Relaxed structures from a DFT study of Ta(NtBu)(NEt2)3 adsorbed on β-Si3N4(0001) with 6.0 NH2 and 6.0 NH per nm²

They can include metastable forms and reference structures, such as a clean host or a free molecule. Learned potentials proposed many of the starting structures, and made any amorphous part.

A slab (C16H84N73Si45Ta), relaxed in r2SCAN+rVV10 with the first 60 atoms held:
219
Lattice="13.1581 0 0 -6.5791 11.3953 0 0 0 33" pbc="T T F"
H 10.907 0.976 5
H 6.859 1.361 5
H 1.971 1.461 5
H 4.328 4.775 5
H 0.28 5.159 5
H 8.55 5.26 5
H -2.251 8.573 5
H 6.859 8.957 5
H 1.971 9.058 5
H 4.546 1.866 5.36
H -0.657 2.727 5.36
H 9.268 3.005 5.359
H -2.033 5.664 5.36
H 5.922 6.525 5.36
H 2.689 6.803 5.359
H 4.546 9.463 5.36
H -0.657 10.323 5.36
H -3.89 10.602 5.359
N 8.772 0 6.197
Si 10.487 0.212 6.197
Si 7.731 1.379 6.197
Si 1.52 2.207 6.197
N -0.203 2.392 6.197
N 4.609 2.426 6.197
N 8.752 2.779 6.197
N 2.193 3.798 6.197
Si 3.908 4.011 6.197
Si 1.152 5.177 6.197
Si 8.099 6.006 6.197
N -1.97 6.225 6.197
N 6.376 6.191 6.197
N 2.173 6.577 6.197
N -4.386 7.597 6.197
Si -2.672 7.809 6.197
Si 7.731 8.975 6.197
Si 1.52 9.804 6.197
N -0.203 9.989 6.197
N 4.609 10.023 6.197
N -4.406 10.375 6.197
N 4.386 0 7.649
N 10.985 1.02 7.649
N 1.97 1.372 7.649
N 6.782 1.406 7.649
Si 5.059 1.591 7.649
Si -1.152 2.42 7.649
Si 9.251 3.586 7.649
N -2.193 3.799 7.649
N 4.406 4.818 7.649
N 0.203 5.205 7.649
N 8.549 5.171 7.649
Si -1.52 5.389 7.649
Si 5.427 6.218 7.649
Si 2.672 7.384 7.649
N 4.386 7.597 7.649
N -2.173 8.617 7.649
N 1.97 8.969 7.649
N 6.782 9.003 7.649
Si 5.059 9.188 7.649
Si -1.152 10.017 7.649
Si -3.908 11.183 7.649
N 8.772 0 9.131
Si 10.493 0.2 9.102
Si 7.738 1.39 9.101
Si 1.505 2.208 9.102
N -0.219 2.393 9.095
N 4.617 2.413 9.095
N 8.76 2.792 9.094
N 2.193 3.798 9.13
Si 3.914 3.999 9.103
Si 1.16 5.189 9.1
Si 8.085 6.007 9.102
N -1.962 6.212 9.095
N 6.36 6.189 9.095
N 2.182 6.591 9.095
N -4.386 7.597 9.131
Si -2.665 7.798 9.102
Si 7.738 8.987 9.102
Si 1.506 9.804 9.103
N -0.219 9.988 9.096
N 4.617 10.01 9.095
N -4.399 10.389 9.095
N 10.991 1.003 10.556
N 1.947 1.375 10.556
N 6.795 1.42 10.555
Si 5.074 1.585 10.555
Si -1.163 2.409 10.557
Si 9.249 3.603 10.554
N -2.191 3.8 10.647
N 4.413 4.8 10.559
N 0.217 5.22 10.553
N 8.532 5.175 10.556
Si -1.502 5.387 10.556
Si 5.417 6.206 10.557
Si 2.668 7.4 10.558
N 4.387 7.596 10.649
N -2.169 8.6 10.558
N 1.951 8.973 10.559
N 6.795 9.015 10.556
Si 5.076 9.183 10.556
Si -1.164 10.005 10.558
Si -3.915 11.199 10.558
N -2.195 11.394 10.65
N -0.161 2.418 11.941
N 4.557 2.445 11.938
N 8.76 2.725 11.935
N 6.422 6.218 11.941
N -2.014 6.252 11.94
N 2.177 6.523 11.94
N -0.159 10.019 11.942
N 4.564 10.049 11.938
N -4.408 10.32 11.941
Si 10.479 0.226 12.019
Si 7.73 1.363 12.012
Si 1.534 2.211 12.02
Si 3.895 4.021 12.02
Si 1.146 5.161 12.013
Si 8.117 6.006 12.019
Si -2.683 7.823 12.02
Si 7.72 8.957 12.02
Si 1.537 9.806 12.022
N 8.774 -0.001 12.182
N 2.191 3.798 12.175
N 8.771 7.596 12.183
H 4.125 1.811 12.61
H 9.516 2.68 12.618
H -0.499 3.095 12.625
H -2.423 5.619 12.626
H 2.929 6.477 12.627
H 6.087 6.902 12.62
H 4.151 9.416 12.622
H -3.651 10.273 12.621
H -0.493 10.704 12.62
N 10.916 1.127 13.429
N 6.724 1.306 13.416
N 2.099 1.382 13.417
N 4.344 4.903 13.437
N 0.148 5.089 13.421
N 8.681 5.176 13.428
N -2.245 8.724 13.435
N 6.715 8.877 13.425
N 2.096 8.976 13.432
H 6.041 2.046 13.501
H 5.328 5.128 13.515
H 1.805 0.429 13.568
H 11.895 1.335 13.565
H 8.363 4.226 13.556
H -0.493 5.855 13.574
H 1.789 8.024 13.57
H -1.263 8.932 13.557
H 6.054 9.627 13.567
H 10.485 0.8 14.283
H 7.232 1.181 14.281
H 2.162 1.905 14.28
H 4.004 4.492 14.3
H 0.675 4.875 14.257
H 8.568 5.71 14.28
H -2.648 8.356 14.286
H 7.21 8.657 14.277
H 2.042 9.513 14.286
H 3.954 0.22 14.802
H 6.484 3.766 15.201
H -4.174 10.128 15.342
H 0.182 2.015 15.446
H -0.438 10.686 15.358
H 4.989 1.459 15.47
H -0.734 3.516 15.555
C 4.444 0.55 15.726
H 5.153 5.916 15.672
H -5.501 11.242 15.681
H 2.214 5.312 16.023
C -0.433 2.626 16.11
C -4.801 10.539 16.138
C 6.858 3.784 16.227
H 7.82 4.305 16.238
C -1.148 10.869 16.167
H 0.476 5.226 16.312
H 11.817 2.068 16.353
H -1.644 9.918 16.38
H 7.02 2.753 16.553
H 6.521 6.478 16.649
H -5.377 9.719 16.573
N 3.453 0.925 16.736
C 5.588 5.906 16.672
C 1.457 5.071 16.776
N 4.621 3.722 17.144
H -0.596 11.171 17.06
N 1.598 3.67 17.168
C 5.848 4.472 17.154
C -3.959 11.218 17.213
H 4.895 6.409 17.349
C 0.333 2.969 17.382
H 1.457 7.06 17.643
Ta 3.253 2.689 17.656
H -3.333 10.46 17.708
H 0.54 2.037 17.93
H 1.959 0.204 18.001
C 1.606 6.024 17.956
H -0.307 3.563 18.054
H 2.607 5.932 18.381
C 6.414 4.522 18.58
H 7.322 5.131 18.619
H 0.879 5.795 18.74
H 5.663 1.466 18.785
H 6.657 3.518 18.931
H 4.703 0.089 19.328
H 5.675 4.952 19.26
C 5.249 0.97 19.667
N 3.229 2.408 19.654
H 1.33 3.252 19.853
H 6.086 0.643 20.288
C 4.344 1.906 20.448
C 2.176 2.981 20.489
H 2.992 4.982 20.619
H 4.947 2.733 20.849
H 1.812 2.21 21.186
H 3.939 1.369 21.319
C 2.602 4.211 21.287
H 1.75 4.626 21.83
H 3.375 3.971 22.018

A slab (C16H84N73Si45Ta), relaxed in r2SCAN+rVV10 with the first 60 atoms held:
219
Lattice="13.1581 0 0 -6.5791 11.3953 0 0 0 33" pbc="T T F"
H 10.907 0.976 5
H 6.859 1.361 5
H 1.971 1.461 5
H 4.328 4.775 5
H 0.28 5.159 5
H 8.55 5.26 5
H -2.251 8.573 5
H 6.859 8.957 5
H 1.971 9.058 5
H 4.546 1.866 5.36
H -0.657 2.727 5.36
H 9.268 3.005 5.359
H -2.033 5.664 5.36
H 5.922 6.525 5.36
H 2.689 6.803 5.359
H 4.546 9.463 5.36
H -0.657 10.323 5.36
H -3.89 10.602 5.359
N 8.772 0 6.197
Si 10.487 0.212 6.197
Si 7.731 1.379 6.197
Si 1.52 2.207 6.197
N -0.203 2.392 6.197
N 4.609 2.426 6.197
N 8.752 2.779 6.197
N 2.193 3.798 6.197
Si 3.908 4.011 6.197
Si 1.152 5.177 6.197
Si 8.099 6.006 6.197
N -1.97 6.225 6.197
N 6.376 6.191 6.197
N 2.173 6.577 6.197
N -4.386 7.597 6.197
Si -2.672 7.809 6.197
Si 7.731 8.975 6.197
Si 1.52 9.804 6.197
N -0.203 9.989 6.197
N 4.609 10.023 6.197
N -4.406 10.375 6.197
N 4.386 0 7.649
N 10.985 1.02 7.649
N 1.97 1.372 7.649
N 6.782 1.406 7.649
Si 5.059 1.591 7.649
Si -1.152 2.42 7.649
Si 9.251 3.586 7.649
N -2.193 3.799 7.649
N 4.406 4.818 7.649
N 0.203 5.205 7.649
N 8.549 5.171 7.649
Si -1.52 5.389 7.649
Si 5.427 6.218 7.649
Si 2.672 7.384 7.649
N 4.386 7.597 7.649
N -2.173 8.617 7.649
N 1.97 8.969 7.649
N 6.782 9.003 7.649
Si 5.059 9.188 7.649
Si -1.152 10.017 7.649
Si -3.908 11.183 7.649
N 8.772 0 9.13
Si 10.493 0.2 9.102
Si 7.738 1.391 9.101
Si 1.506 2.209 9.1
N -0.219 2.392 9.095
N 4.617 2.413 9.095
N 8.761 2.793 9.096
N 2.193 3.799 9.128
Si 3.914 3.999 9.102
Si 1.159 5.188 9.101
Si 8.085 6.006 9.102
N -1.962 6.211 9.096
N 6.36 6.19 9.096
N 2.181 6.59 9.095
N -4.386 7.597 9.131
Si -2.665 7.797 9.102
Si 7.738 8.986 9.102
Si 1.506 9.805 9.1
N -0.219 9.989 9.094
N 4.617 10.009 9.096
N -4.398 10.388 9.094
N 4.385 0.002 10.648
N 10.99 1.003 10.556
N 1.953 1.376 10.55
N 6.795 1.423 10.555
Si 5.074 1.589 10.557
Si -1.162 2.407 10.558
Si 9.248 3.603 10.557
N 4.411 4.8 10.557
N 0.216 5.216 10.555
N 8.534 5.176 10.557
Si -1.503 5.386 10.558
Si 5.417 6.205 10.559
Si 2.666 7.399 10.558
N -2.168 8.6 10.557
N 1.953 8.973 10.554
N 6.795 9.014 10.557
Si 5.075 9.182 10.558
Si -1.165 10.007 10.555
Si -3.913 11.198 10.555
N -2.192 3.799 10.651
N 4.385 7.595 10.653
N -0.158 2.41 11.941
N 4.564 2.452 11.943
N 8.752 2.729 11.941
N 6.424 6.215 11.941
N -2.009 6.254 11.942
N 2.168 6.525 11.942
N -0.158 10.021 11.935
N 4.563 10.049 11.94
N -4.408 10.323 11.937
Si 10.478 0.227 12.018
Si 7.726 1.365 12.014
Si 1.538 2.205 12.013
Si 3.893 4.024 12.019
Si 1.143 5.157 12.018
Si 8.12 6.008 12.021
Si -2.679 7.825 12.021
Si 7.725 8.96 12.02
Si 1.536 9.814 12.01
N 8.774 0.004 12.176
N 2.191 3.795 12.17
N -4.383 7.598 12.185
H 4.123 1.817 12.61
H 9.509 2.683 12.623
H -0.495 3.089 12.624
H -2.414 5.622 12.631
H 2.927 6.474 12.622
H 6.084 6.894 12.622
H 4.15 9.418 12.626
H -3.659 10.293 12.627
H -0.495 10.703 12.614
N 10.91 1.127 13.43
N 6.72 1.284 13.417
N 2.118 1.381 13.417
N 4.327 4.931 13.425
N 0.154 5.061 13.433
N 8.683 5.179 13.431
N -2.236 8.727 13.432
N 6.725 8.886 13.429
N 2.088 8.979 13.42
H 6.031 2.013 13.532
H 1.757 8.028 13.516
H 1.772 0.447 13.583
H 11.888 1.327 13.576
H 8.367 4.229 13.567
H 5.311 5.12 13.551
H -0.488 5.82 13.613
H -1.253 8.928 13.554
H 6.059 9.63 13.576
H 10.472 0.8 14.28
H 7.2 1.073 14.28
H 2.069 1.943 14.256
H 3.892 4.63 14.289
H 0.675 4.812 14.265
H 8.608 5.717 14.284
H -2.653 8.386 14.287
H 7.217 8.654 14.28
H 1.948 9.497 14.278
H 4.62 2.364 15.089
H 0.06 2.285 15.223
H 2.215 6.949 15.16
H 4.918 6.9 15.326
H 6.665 3.408 15.389
H 3.984 8.369 15.51
H 6.074 5.047 15.673
H 4.967 0.045 15.863
H -0.894 4.466 15.916
H 3.263 1.786 16.035
C 4.644 7.679 16.039
H 0.409 8.404 16.049
C 4.311 2.075 16.104
C 6.544 4.184 16.147
H 1.027 6.037 16.079
C -0.075 1.893 16.233
C 1.819 6.78 16.17
H 12.101 1.415 16.285
H 5.545 8.23 16.319
H 0.69 1.135 16.418
H 7.542 4.478 16.483
C 5.13 0.874 16.555
H 6.202 1.083 16.567
C 1.221 8.077 16.704
H 1.955 8.885 16.75
C -1.021 4.093 16.934
N 4.371 3.224 17.003
H -2.027 3.671 17.012
N 2.86 6.196 17.012
N 1.353 3.604 17.196
C 0.035 3.027 17.257
C 5.716 3.697 17.329
C 3.984 7.09 17.283
H 4.836 0.558 17.559
H -0.943 4.932 17.629
Ta 2.897 4.335 17.73
H 0.814 7.935 17.707
H 6.264 2.908 17.861
H 4.733 6.532 17.859
H 3.666 7.91 17.945
H 5.622 4.516 18.057
H 11.954 2.011 18.736
C -0.216 2.472 18.665
H 0.538 1.722 18.914
H 0.744 5.686 19.223
H -0.152 3.275 19.403
N 3.094 4.337 19.741
H 1.969 6.857 19.717
H 3.003 1.544 19.767
H 4.847 3.189 19.758
C 1.33 6.048 20.074
C 3.976 3.368 20.392
C 3.318 2.024 20.696
C 2.157 4.932 20.684
H 0.634 6.451 20.811
H 1.48 4.169 21.097
H 4.018 1.358 21.207
H 2.439 2.137 21.332
H 4.357 3.811 21.324
H 2.724 5.332 21.539

A slab (C16H84N73Si45Ta), relaxed in r2SCAN+rVV10 with the first 60 atoms held:
219
Lattice="13.1581 0 0 -6.5791 11.3953 0 0 0 33" pbc="T T F"
H 10.907 0.976 5
H 6.859 1.361 5
H 1.971 1.461 5
H 4.328 4.775 5
H 0.28 5.159 5
H 8.55 5.26 5
H -2.251 8.573 5
H 6.859 8.957 5
H 1.971 9.058 5
H 4.546 1.866 5.36
H -0.657 2.727 5.36
H 9.268 3.005 5.359
H -2.033 5.664 5.36
H 5.922 6.525 5.36
H 2.689 6.803 5.359
H 4.546 9.463 5.36
H -0.657 10.323 5.36
H -3.89 10.602 5.359
N 8.772 0 6.197
Si 10.487 0.212 6.197
Si 7.731 1.379 6.197
Si 1.52 2.207 6.197
N -0.203 2.392 6.197
N 4.609 2.426 6.197
N 8.752 2.779 6.197
N 2.193 3.798 6.197
Si 3.908 4.011 6.197
Si 1.152 5.177 6.197
Si 8.099 6.006 6.197
N -1.97 6.225 6.197
N 6.376 6.191 6.197
N 2.173 6.577 6.197
N -4.386 7.597 6.197
Si -2.672 7.809 6.197
Si 7.731 8.975 6.197
Si 1.52 9.804 6.197
N -0.203 9.989 6.197
N 4.609 10.023 6.197
N -4.406 10.375 6.197
N 4.386 0 7.649
N 10.985 1.02 7.649
N 1.97 1.372 7.649
N 6.782 1.406 7.649
Si 5.059 1.591 7.649
Si -1.152 2.42 7.649
Si 9.251 3.586 7.649
N -2.193 3.799 7.649
N 4.406 4.818 7.649
N 0.203 5.205 7.649
N 8.549 5.171 7.649
Si -1.52 5.389 7.649
Si 5.427 6.218 7.649
Si 2.672 7.384 7.649
N 4.386 7.597 7.649
N -2.173 8.617 7.649
N 1.97 8.969 7.649
N 6.782 9.003 7.649
Si 5.059 9.188 7.649
Si -1.152 10.017 7.649
Si -3.908 11.183 7.649
N 8.772 0 9.133
Si 10.494 0.201 9.102
Si 7.737 1.39 9.103
Si 1.505 2.208 9.103
N -0.22 2.393 9.096
N 4.616 2.413 9.095
N 8.759 2.792 9.094
N 2.192 3.799 9.134
Si 3.913 3.999 9.103
Si 1.157 5.19 9.105
Si 8.084 6.006 9.102
N -1.962 6.211 9.094
N 6.36 6.189 9.094
N 2.181 6.59 9.095
N -4.387 7.596 9.134
Si -2.665 7.796 9.1
Si 7.738 8.988 9.103
Si 1.506 9.804 9.103
N -0.219 9.989 9.094
N 4.617 10.01 9.094
N -4.4 10.39 9.095
N 4.384 -0.001 10.646
N 10.993 1.001 10.557
N 1.949 1.378 10.559
N 6.794 1.421 10.558
Si 5.073 1.586 10.556
Si -1.162 2.41 10.559
Si 9.246 3.601 10.555
N -2.194 3.799 10.648
N 4.414 4.798 10.558
N 0.216 5.225 10.563
N 8.527 5.173 10.557
Si -1.505 5.386 10.556
Si 5.415 6.207 10.554
Si 2.668 7.398 10.557
N 4.386 7.596 10.643
N -2.169 8.6 10.553
N 1.951 8.97 10.557
N 6.794 9.018 10.557
Si 5.075 9.181 10.554
Si -1.165 10.006 10.554
Si -3.914 11.2 10.556
N -0.158 2.43 11.942
N 4.554 2.446 11.938
N 8.762 2.716 11.935
N 6.422 6.232 11.934
N -2.043 6.25 11.93
N 2.188 6.519 11.94
N -0.157 10.022 11.934
N 4.558 10.042 11.936
N -4.403 10.319 11.936
Si 10.475 0.219 12.015
Si 7.723 1.359 12.02
Si 1.537 2.211 12.024
Si 3.899 4.023 12.023
Si 1.144 5.166 12.032
Si 8.114 6.01 12.018
Si -2.688 7.83 12.015
Si 7.719 8.963 12.023
Si 1.535 9.802 12.02
N 2.194 3.801 12.196
N 8.768 7.6 12.195
N 2.193 11.391 12.185
H 4.136 1.813 12.619
H 9.525 2.663 12.609
H -0.493 3.114 12.622
H -2.472 5.617 12.605
H 2.948 6.476 12.619
H 6.083 6.914 12.612
H 4.142 9.409 12.619
H -3.643 10.272 12.614
H -0.498 10.697 12.617
N 10.928 1.118 13.421
N 6.726 1.298 13.43
N 2.092 1.36 13.422
N 4.378 4.921 13.42
N 0.108 5.146 13.412
N 8.659 5.147 13.415
H -0.59 5.88 13.405
N -2.233 8.745 13.406
N 6.719 8.898 13.432
N 2.087 8.969 13.432
H 1.786 0.403 13.526
H 11.913 1.315 13.533
H 8.339 4.19 13.484
H 5.362 5.138 13.496
H -1.252 8.945 13.538
H 6.052 2.039 13.56
H 1.773 8.016 13.559
H 6.05 9.642 13.566
H 10.512 0.783 14.279
H 7.22 1.09 14.287
H 1.997 1.874 14.286
H 4.013 4.57 14.295
H 0.545 5.089 14.327
H 8.528 5.637 14.289
H -2.674 8.46 14.267
H 7.212 8.68 14.287
H 1.999 9.5 14.287
H 2.195 3.946 14.935
H 2.527 6.209 15.218
H 9.405 2.984 15.272
H -3.898 7.245 15.399
H -1.327 2.456 15.528
H -1.674 4.15 15.655
H -1.636 6.323 15.669
H 0.966 3.094 15.847
C 1.801 3.794 15.951
H 0.791 7.764 16.134
C -1.813 3.193 16.18
H -1.653 7.987 16.185
C 9.854 2.891 16.262
C 2.232 6.154 16.278
H 3.23 2.22 16.379
N 1.272 5.068 16.447
C -3.549 6.984 16.402
C -2.023 6.987 16.453
H 9.668 1.876 16.622
H 2.434 8.276 16.565
H 12.082 0.547 16.718
H 9.218 5.996 16.656
C 1.681 7.499 16.711
C 2.875 3.153 16.827
H 3.156 5.954 16.842
H 9.356 3.584 16.944
H 3.74 3.807 16.956
H -3.976 7.708 17.098
H 0.479 1.041 17.4
N -1.127 3.262 17.47
C 12.59 0.84 17.64
N -1.462 6.578 17.736
H 2.472 2.93 17.818
Ta -0.24 4.997 17.802
H 1.406 7.492 17.77
H -2.015 9.369 17.905
C 11.945 2.061 18.289
H 5.974 11.383 18.321
H 10.897 1.834 18.528
H -0.421 8.987 18.565
C -1.494 8.879 18.731
C -1.875 7.408 18.866
H -2.961 7.331 19.019
H -0.716 2.281 19.234
H 3.06 4.708 19.529
N 0.388 4.947 19.468
H -1.755 9.416 19.645
H 2.62 6.398 19.813
H -1.407 6.99 19.756
C 2.639 5.402 20.259
H 1.659 2.849 20.537
C 1.217 4.968 20.64
H 3.291 5.426 21.136
H 0.61 6.965 21.226
C 1.255 3.565 21.256
H 0.249 3.246 21.532
C 0.633 5.96 21.653
H -0.387 5.674 21.916
H 1.884 3.551 22.15
H 1.235 5.986 22.565

A slab (C16H84N73Si45Ta), relaxed in r2SCAN+rVV10 with the first 60 atoms held:
219
Lattice="13.1581 0 0 -6.5791 11.3953 0 0 0 33" pbc="T T F"
H 10.907 0.976 5
H 6.859 1.361 5
H 1.971 1.461 5
H 4.328 4.775 5
H 0.28 5.159 5
H 8.55 5.26 5
H -2.251 8.573 5
H 6.859 8.957 5
H 1.971 9.058 5
H 4.546 1.866 5.36
H -0.657 2.727 5.36
H 9.268 3.005 5.359
H -2.033 5.664 5.36
H 5.922 6.525 5.36
H 2.689 6.803 5.359
H 4.546 9.463 5.36
H -0.657 10.323 5.36
H -3.89 10.602 5.359
N 8.772 0 6.197
Si 10.487 0.212 6.197
Si 7.731 1.379 6.197
Si 1.52 2.207 6.197
N -0.203 2.392 6.197
N 4.609 2.426 6.197
N 8.752 2.779 6.197
N 2.193 3.798 6.197
Si 3.908 4.011 6.197
Si 1.152 5.177 6.197
Si 8.099 6.006 6.197
N -1.97 6.225 6.197
N 6.376 6.191 6.197
N 2.173 6.577 6.197
N -4.386 7.597 6.197
Si -2.672 7.809 6.197
Si 7.731 8.975 6.197
Si 1.52 9.804 6.197
N -0.203 9.989 6.197
N 4.609 10.023 6.197
N -4.406 10.375 6.197
N 4.386 0 7.649
N 10.985 1.02 7.649
N 1.97 1.372 7.649
N 6.782 1.406 7.649
Si 5.059 1.591 7.649
Si -1.152 2.42 7.649
Si 9.251 3.586 7.649
N -2.193 3.799 7.649
N 4.406 4.818 7.649
N 0.203 5.205 7.649
N 8.549 5.171 7.649
Si -1.52 5.389 7.649
Si 5.427 6.218 7.649
Si 2.672 7.384 7.649
N 4.386 7.597 7.649
N -2.173 8.617 7.649
N 1.97 8.969 7.649
N 6.782 9.003 7.649
Si 5.059 9.188 7.649
Si -1.152 10.017 7.649
Si -3.908 11.183 7.649
N 8.772 0 9.13
Si 10.493 0.2 9.102
Si 7.738 1.391 9.101
Si 1.505 2.208 9.101
N -0.22 2.392 9.095
N 4.617 2.413 9.095
N 8.76 2.793 9.095
N 2.193 3.799 9.128
Si 3.913 3.999 9.102
Si 1.159 5.189 9.1
Si 8.085 6.006 9.103
N -1.964 6.212 9.094
N 6.359 6.189 9.096
N 2.182 6.59 9.095
N -4.387 7.597 9.132
Si -2.666 7.798 9.102
Si 7.737 8.987 9.103
Si 1.506 9.805 9.101
N -0.219 9.988 9.095
N 4.617 10.009 9.096
N -4.399 10.389 9.095
N 4.385 0.001 10.649
N 10.99 1.001 10.557
N 1.95 1.376 10.555
N 6.795 1.421 10.555
Si 5.074 1.587 10.557
Si -1.164 2.407 10.556
Si 9.247 3.603 10.557
N -2.193 3.799 10.649
N 4.41 4.799 10.558
N 0.215 5.22 10.55
N 8.531 5.176 10.559
Si -1.504 5.387 10.556
Si 5.416 6.204 10.559
Si 2.667 7.399 10.557
N -2.17 8.601 10.557
N 1.953 8.973 10.555
N 6.795 9.015 10.558
Si 5.075 9.181 10.558
Si -1.165 10.006 10.556
Si -3.914 11.199 10.557
N 4.386 7.595 10.651
N -0.163 2.414 11.94
N 4.56 2.45 11.941
N 8.754 2.727 11.94
N 6.421 6.215 11.942
N -2.017 6.253 11.937
N 2.169 6.526 11.942
N -0.158 10.019 11.936
N 4.563 10.046 11.94
N -4.41 10.327 11.941
Si 10.48 0.224 12.02
Si 7.729 1.361 12.012
Si 1.532 2.209 12.016
Si 3.89 4.022 12.019
Si 1.14 5.161 12.013
Si 8.117 6.008 12.022
Si -2.683 7.825 12.02
Si 7.722 8.962 12.023
Si 1.536 9.809 12.014
N 8.775 0 12.179
N 2.188 3.798 12.17
N -4.387 7.599 12.187
H 4.126 1.817 12.613
H 9.511 2.68 12.622
H -0.497 3.104 12.613
H -2.423 5.62 12.625
H 2.926 6.475 12.623
H 6.078 6.889 12.626
H 4.154 9.415 12.628
H -3.659 10.292 12.63
H -0.495 10.701 12.615
N 10.914 1.122 13.431
N 6.72 1.285 13.412
N 2.102 1.397 13.431
N 4.328 4.92 13.429
N 0.136 5.068 13.41
N 8.677 5.178 13.432
N -2.237 8.726 13.431
N 6.723 8.889 13.433
N 2.085 8.976 13.429
H 6.04 2.024 13.521
H 1.754 8.027 13.538
H 1.778 0.455 13.599
H 11.892 1.333 13.571
H 8.363 4.226 13.564
H 5.314 5.102 13.557
H -0.519 5.817 13.585
H -1.254 8.925 13.554
H 6.06 9.637 13.579
H 10.481 0.797 14.285
H 7.198 1.079 14.278
H 2.06 1.964 14.269
H 3.894 4.609 14.29
H 0.622 4.792 14.251
H 8.598 5.712 14.287
H -2.657 8.389 14.286
H 7.218 8.662 14.284
H 1.954 9.504 14.282
H 4.734 2.192 15.113
H -0.415 2.976 15.131
H 2.126 6.691 15.126
H 4.873 6.737 15.321
H 6.741 3.31 15.468
H 3.882 8.165 15.515
H 6.059 4.912 15.746
H 0.837 0.919 15.857
H -1.434 11.272 15.871
H 3.381 1.554 16.021
C 4.559 7.491 16.043
H 0.332 8.139 16.024
C 4.416 1.88 16.116
C -0.814 3.079 16.141
H 0.958 5.775 16.068
C 1.748 6.522 16.145
H 11.385 2.555 16.183
C 6.565 4.075 16.227
H -0.997 4.14 16.327
H 5.434 8.07 16.346
C 5.269 0.704 16.573
H 6.333 0.949 16.607
H 7.539 4.419 16.584
C 1.147 7.819 16.678
H 1.878 8.63 16.712
H 12.66 0.455 16.922
C 0.429 1.033 16.863
N 4.418 3.023 17.026
N 2.8 5.944 16.976
N 1.409 3.241 17.117
C 0.167 2.513 17.172
C 3.904 6.858 17.268
C 5.737 3.537 17.388
H 4.967 0.368 17.568
H 1.144 0.618 17.576
Ta 2.883 4.081 17.694
H 0.747 7.684 17.684
H 4.664 6.305 17.835
H 6.305 2.758 17.915
H 3.564 7.656 17.946
H 5.601 4.337 18.131
C -0.439 2.633 18.577
H 11.786 2.068 18.651
H -0.65 3.678 18.81
H 0.757 5.572 19.124
H 0.262 2.25 19.321
H 2.756 1.305 19.748
N 3.012 4.082 19.71
H 2.021 6.662 19.698
H 4.7 2.845 19.763
C 1.326 5.88 20.006
C 3.828 3.07 20.383
C 2.064 4.706 20.623
C 3.095 1.764 20.68
H 0.621 6.302 20.725
H 1.325 3.974 20.982
H 3.756 1.059 21.19
H 2.224 1.924 21.317
H 4.214 3.497 21.321
H 2.609 5.054 21.514

The free adsorbate (C16H39N4Ta), relaxed in r2SCAN+rVV10:
60
C16H39N4Ta
Ta -0.092 -0.076 0.098
C 2.227 2.548 -1.835
C 2.565 1.513 -0.755
C 3.608 0.53 -1.302
C 3.126 2.224 0.483
N 1.374 0.801 -0.393
H 1.796 2.054 -2.707
H 3.122 3.093 -2.146
H 1.499 3.267 -1.455
H 4.519 1.056 -1.598
H 3.212 0.005 -2.173
H 3.867 -0.212 -0.545
H 3.375 1.496 1.257
H 2.382 2.913 0.888
H 4.027 2.789 0.233
C -2.667 3.328 0.232
C -1.685 2.511 -0.599
N -1.666 1.092 -0.263
C -2.945 0.403 -0.406
C -3.514 0.427 -1.82
H -2.48 3.189 1.299
H -3.704 3.053 0.031
H -2.559 4.39 0
H -0.674 2.889 -0.443
H -1.908 2.654 -1.666
H -3.683 0.807 0.301
H -2.804 -0.645 -0.11
H -3.777 1.439 -2.129
H -4.417 -0.183 -1.879
H -2.78 0.033 -2.527
C -2.115 -3.293 -1.417
C -0.999 -2.845 -0.478
N -0.183 -1.748 -0.991
C 0.656 -2.089 -2.134
C 1.853 -2.964 -1.775
H -2.727 -4.062 -0.942
H -1.718 -3.714 -2.341
H -2.758 -2.452 -1.682
H -0.37 -3.709 -0.219
H -1.443 -2.526 0.474
H 0.058 -2.585 -2.91
H 1.013 -1.155 -2.571
H 1.545 -3.928 -1.368
H 2.465 -3.159 -2.658
H 2.472 -2.46 -1.03
C 2.31 -1.369 2.242
C 1.168 -0.627 2.915
N -0.003 -0.52 2.053
C -1.263 -0.522 2.786
C -1.481 0.721 3.641
H 3.181 -1.421 2.9
H 2.605 -0.86 1.323
H 2.006 -2.386 1.983
H 1.517 0.364 3.239
H 0.879 -1.166 3.829
H -2.094 -0.606 2.074
H -1.315 -1.421 3.42
H -2.447 0.682 4.149
H -0.704 0.816 4.402
H -1.452 1.614 3.012
